Computed properties of NbWB4 (R-3m)

This crystal was derived from CrB2 (R-3m; itself a constructed crystal) by replacing Cr by W, then making a 2 + 2 superlattice of W and Nb (0001) planes.

How was it computed?
VASP relaxed the cell in r2SCAN, with PBE PAW potentials (B, Nb_sv, W_sv), a 520 eV cutoff, Gaussian smearing of 0.1 eV. A copy was also relaxed with the machine-learned potential MACE-MPA-0.

Computing times, on virtual CPUs of a shared Intel Xeon server
Method | k-points | One run
r2SCAN (VASP) | 11×11×11 | 4.9 min on 4 CPUs
MGGAC (VASP) | 11×11×11 | 6.2 min on 2 CPUs
rSCAN (VASP) | 11×11×11 | 7.9 min on 2 CPUs
MACE-MPA-0 | n/a | under 1 s on 1 CPU
One run is the wall time to compute the 12-atom cell from scratch, at fixed geometry with those k-points, plus any analysis of its bands, orbitals and charges, which differs between methods.

The density of states is a broadened average over interpolated bands, and can be 20% or more from the value at the Fermi level itself.

Where are the atoms?
The crystal is trigonal (R-3m). Its primitive cell in fractional coordinates:
a, b, c = 3.03, 3.03, 14.432 Å; α, β, γ = 83.97°, 90°, 120°
B 0.5922 0.1845 0.2233
B 0.0881 0.1763 0.7356
B 0.9119 0.8237 0.2644
B 0.4078 0.8155 0.7767
B 0.666 0.3319 0.0021
B 0.1669 0.3337 0.4994
B 0.8331 0.6663 0.5006
B 0.334 0.6681 0.9979
Nb 0.5391 0.0782 0.3827
Nb 0.4609 0.9218 0.6173
W 0.0371 0.0741 0.8888
W 0.9629 0.9259 0.1112

What is known of its stability?
At 0 K, MACE-MPA-0 finds no imaginary vibration in a supercell of 48 atoms.

What does the calculation predict?
Property | Method and value
Formation energy (eV/atom) | r2SCAN gives −0.511, MACE-MPA-0 gives −0.495
Volume per atom (Å³) | r2SCAN gives 9.49, MACE-MPA-0 gives 9.64
Bulk modulus (GPa) | MACE-MPA-0 gives 315
Density of states within 0.4 eV of E_F (states/eV per atom) | r2SCAN gives 0.25

It has no band gap in r2SCAN, and the states at the Fermi level are mainly W d and Nb d.